Relaxed structures from a DFT study of the etch step (*Si)Si(OH)3 + H2O(g) + H2O(g) → *SiH + H2O(g) + Si(OH)4(g) (H2O breaking the last Si-Si back bond, with a second H2O as the proton's relay; once the site has reacted with 2 H2O) on Si(111), with one H on each top Si atom

They can include metastable forms, forms that only their symmetry keeps from distorting, and reference structures, such as a clean host or a free molecule. Many lattices were held, and may come from another functional. Learned potentials proposed many of the starting structures, and made any amorphous part.

A slab (26 H, 5 O and 54 Si atoms), relaxed in r2SCAN+rVV10 with the first 27 atoms held:
85
Lattice="11.531 0 0 -5.7655 9.9861 0 0 0 27.5" pbc="T T F"
H 1.922 1.11 6
H 5.765 1.11 6
H 9.609 1.11 6
H 0 4.438 6
H 3.844 4.438 6
H 7.687 4.438 6
H -1.922 7.767 6
H 1.922 7.767 6
H 5.766 7.767 6
Si 1.922 1.11 7.496
Si 5.765 1.11 7.496
Si 9.609 1.11 7.496
Si 0 4.438 7.496
Si 3.844 4.438 7.496
Si 7.687 4.438 7.496
Si -1.922 7.767 7.496
Si 1.922 7.767 7.496
Si 5.766 7.767 7.496
Si 0 0 8.28
Si 3.844 0 8.28
Si 7.687 0 8.28
Si -1.922 3.329 8.28
Si 1.922 3.329 8.28
Si 5.766 3.329 8.28
Si -3.844 6.657 8.28
Si 0 6.657 8.28
Si 3.844 6.657 8.28
Si 7.683 0.007 10.625
Si 11.519 0.007 10.619
Si 1.931 3.327 10.644
Si 5.752 3.331 10.627
Si 9.601 3.337 10.623
Si -3.843 6.663 10.609
Si -1.917 9.942 10.586
Si 0.061 6.622 10.673
Si 3.84 6.651 10.653
Si 3.842 2.153 11.34
Si -0.008 2.226 11.398
Si 7.677 2.23 11.402
Si -1.92 5.564 11.384
Si 5.778 5.56 11.413
Si -3.851 8.884 11.375
Si 0.003 8.865 11.394
Si 3.836 8.881 11.41
Si 1.987 5.505 11.593
Si 3.773 2.193 13.657
Si -0.049 2.25 13.741
Si 7.649 2.269 13.747
Si -2.004 5.61 13.715
Si -3.864 8.953 13.708
Si -0.067 8.971 13.732
H 3.661 3.649 13.837
Si 5.828 5.68 13.756
Si 3.804 8.907 13.758
Si 1.855 5.591 14.053
H 4.575 5.064 14.235
Si 9.561 1.144 14.504
Si 1.878 1.155 14.503
Si 5.706 1.2 14.498
Si -0.153 4.467 14.504
Si 7.661 4.478 14.53
Si -1.967 7.825 14.493
Si 1.826 7.892 14.537
Si 5.778 7.88 14.513
H 1.903 1.111 15.995
H 9.565 1.143 16.002
H 5.704 1.161 15.994
H -0.374 4.334 15.985
H 7.711 4.467 16.023
H -1.971 7.812 15.988
H 5.882 7.968 15.999
H 1.837 8.059 16.028
Si 2.912 5.079 16.145
O 3.58 3.625 16.3
O 4.036 6.216 16.608
H 3.636 7.063 16.837
H 4.222 3.425 17.041
H 0.861 4.964 17.073
O 1.711 5.394 17.221
H 5.563 5.969 17.548
H 6.026 2.525 17.825
O 6.313 5.669 18.1
O 5.376 3.148 18.163
H 5.844 4.013 18.235
H 6.272 6.202 18.899

A free molecule (4 H, 4 O and 1 Si atoms), relaxed in r2SCAN+rVV10:
9
pbc="F F F"
Si 0.007 -0.001 0.001
O 0.541 0.842 1.289
H 0.754 1.765 1.138
O 1.163 -0.533 -1.016
H 1.646 -1.317 -0.747
O -0.936 1.018 -0.852
H -1.144 0.764 -1.753
O -0.735 -1.328 0.585
H -1.296 -1.21 1.354
